Relaxed point defects in AsS (P21/c)

Each is one defect in a periodic cell, named by the atoms that it adds and removes. Nearby atoms may have rearranged, and its site needn't be the most stable one. Unless it was free, the lattice is the bulk crystal's, which may come from another functional.

Ga in place of one As atom (As31GaS32, charge -2), loosely relaxed in r2SCAN+rVV10:
64
Lattice="-3.9226 0 8.9225 -9.2777 0 -8.9596 0 -13.5751 0" pbc="T T T"
As -7.585 -5.165 -7.303
S -9.607 -10.5 -6.7
S -7.855 -7.133 -6.161
As -6.29 -11.828 -6.019
S -9.724 -0.14 -5.874
S -7.624 -3.795 -5.59
As -9.898 -6.848 -5.224
As -10.551 -11.774 -5.104
Ga -9.756 -4.276 -4.881
As -6.005 -9.012 -4.166
As -5.283 -1.842 -3.94
S -8.019 -9.694 -3.48
As -6.116 -6.528 -3.467
As -9.809 -2.359 -3.284
S -6.212 -13.497 -3.198
S -8.149 -6.502 -2.53
S -4.923 -9.877 -2.393
S -11.56 -9.846 -2.269
S -6.247 -3.085 -2.333
S -3.154 -13.155 -1.945
As -8.229 -8.545 -1.569
As -1.685 -8.438 -1.566
S -9.49 -13.217 -1.511
S -5.041 -6.709 -1.469
S -11.674 -6.651 -1.418
As -5.263 -13.278 -1.177
S -9.915 -3.186 -1.161
S -3.229 -2.761 -1.017
As -11.587 -13.403 -0.921
As -5.797 -8.68 -0.709
As -12.493 -8.598 -0.645
As -5.325 -2.211 -0.482
As -11.812 -2.368 -0.37
As -8.053 -11.353 0.251
As -1.274 -11.345 0.412
As -7.195 -4.907 0.533
As -0.782 -4.945 0.788
As -8.166 -0.214 0.872
S -10.04 -10.651 1.016
S -3.354 -10.721 0.988
As -1.387 -0.281 1.051
S -8.097 -6.851 1.26
As -4.833 -5.118 1.565
S -1.621 -6.85 1.702
S -3.497 -0.339 1.848
S -10.143 -0.29 1.948
S -6.923 -10.454 2.057
S -8.176 -3.668 2.119
S -1.614 -3.491 2.229
S -5.056 -7.135 2.553
As -3.664 -11.919 2.865
S -7.03 -0.09 2.989
As -7.168 -7.045 3.296
S -5.172 -3.941 3.446
As -7.753 -11.697 3.718
As -7.266 -4.532 3.977
As -3.259 -8.993 4.859
As -2.919 -1.981 5.194
S -5.327 -9.629 5.468
As -3.377 -6.491 5.528
S -3.304 -13.483 5.973
As -6.854 -1.594 5.996
S -5.471 -6.433 6.346
S -3.845 -3.081 6.915

Ga in place of one As atom (As31GaS32), loosely relaxed in r2SCAN+rVV10:
64
Lattice="-3.9226 0 8.9225 -9.2777 0 -8.9596 0 -13.5751 0" pbc="T T T"
As -9.471 -4.7 -8.295
S -9.436 -10.411 -6.918
Ga -7.4 -5.013 -6.79
S -7.463 -7.218 -6.195
As -6.286 -11.966 -6.051
S -9.627 -13.561 -5.942
As -9.637 -7.103 -5.699
As -10.379 -11.561 -5.238
S -7.817 -3.92 -4.851
As -9.916 -4.626 -4.805
As -5.813 -9.157 -4.029
As -5.342 -1.94 -3.664
S -7.813 -10.005 -3.499
As -6.183 -6.693 -3.359
S -6.118 -13.507 -3.003
As -9.485 -1.54 -2.961
As -2.917 -1.769 -2.78
S -11.525 -9.675 -2.555
S -8.284 -6.837 -2.606
S -4.784 -9.926 -2.188
S -9.693 -13.087 -2.012
S -3.016 -13.275 -1.901
S -6.259 -3.067 -1.946
As -8.263 -8.867 -1.623
S -11.627 -6.515 -1.596
As -11.798 -13.138 -1.25
S -5.251 -6.775 -1.28
As -5.079 -13.246 -1.019
S -9.806 -2.675 -1.046
As -12.388 -8.49 -0.836
S -3.153 -2.849 -0.835
As -5.895 -8.813 -0.585
As -11.886 -2.057 -0.493
As -5.192 -2.141 -0.214
As -1.217 -11.269 0.267
As -7.854 -11.518 0.387
As -7.735 -5.244 0.387
S -3.251 -10.577 0.899
S -9.907 -10.836 0.957
As -1.367 -0.189 1.018
As -7.978 -0.431 1.146
S -8.269 -7.233 1.238
S -1.143 -6.702 1.173
As -5.379 -4.942 1.447
S -10.073 -0.434 1.936
S -3.438 -0.163 1.876
S -8.983 -4.14 2.001
S -6.859 -10.624 2.19
S -1.387 -3.638 2.259
S -5.221 -6.925 2.501
As -3.519 -11.69 2.829
S -6.996 -0.2 3.154
As -7.295 -7.21 3.28
S -5.971 -3.761 3.285
As -7.821 -11.791 3.845
As -7.842 -4.755 3.941
As -3.346 -8.803 4.663
As -2.592 -1.782 5
S -5.368 -9.474 5.357
As -3.448 -6.308 5.41
S -3.458 -13.383 5.685
S -5.497 -6.311 6.324
S -3.54 -2.966 6.641
As -5.557 -8.347 7.297

Ga in place of one As atom (As31GaS32, charge -1, atomic moments summing to 0.6 μB), relaxed in r2SCAN+rVV10:
64
Lattice="-3.9226 0 8.9225 -9.2777 0 -8.9596 0 -13.5751 0" pbc="T T T"
As -7.587 -5.128 -7.283
S -9.602 -10.483 -6.676
S -7.823 -7.101 -6.157
As -6.316 -11.87 -6.097
S -9.713 -0.117 -5.809
S -7.586 -3.735 -5.584
As -9.869 -6.845 -5.23
As -10.552 -11.737 -5.073
Ga -9.7 -4.255 -4.914
As -5.985 -8.993 -4.161
As -5.311 -1.829 -3.904
S -8.013 -9.66 -3.491
As -6.079 -6.505 -3.444
S -6.187 -13.456 -3.177
As -9.802 -2.226 -3.143
S -8.127 -6.481 -2.529
S -4.919 -9.875 -2.389
S -6.277 -3.055 -2.29
S -11.574 -9.857 -2.25
S -9.585 -13.454 -1.894
S -3.126 -13.178 -1.935
As -8.243 -8.521 -1.573
As -1.7 -8.436 -1.55
S -11.669 -6.659 -1.38
S -5.021 -6.7 -1.446
As -5.228 -13.248 -1.156
As -11.604 -13.416 -1.088
S -9.965 -3.169 -1.106
S -3.238 -2.788 -1.007
As -5.808 -8.673 -0.715
As -12.507 -8.607 -0.627
As -5.317 -2.186 -0.458
As -11.918 -2.36 -0.393
As -8 -11.401 0.226
As -1.258 -11.346 0.439
As -7.189 -4.905 0.562
As -0.794 -4.928 0.822
S -10.026 -10.734 0.909
S -3.338 -10.711 0.982
As -8.072 -0.308 0.963
As -1.368 -0.283 1.109
S -8.106 -6.842 1.287
As -4.826 -5.127 1.584
S -1.609 -6.856 1.706
S -10.117 -0.341 1.877
S -3.479 -0.329 1.882
S -6.932 -10.5 1.998
S -8.162 -3.659 2.148
S -1.631 -3.47 2.26
S -5.067 -7.138 2.575
As -3.65 -11.891 2.867
S -7.019 -0.093 2.967
As -7.176 -7.041 3.322
S -5.158 -3.947 3.463
As -7.804 -11.691 3.684
As -7.25 -4.53 4.001
As -3.273 -8.987 4.888
As -2.924 -1.971 5.129
S -5.342 -9.624 5.482
As -3.367 -6.484 5.563
S -3.465 -13.508 5.903
As -6.868 -1.626 6.014
S -5.463 -6.429 6.373
S -3.839 -3.117 6.835
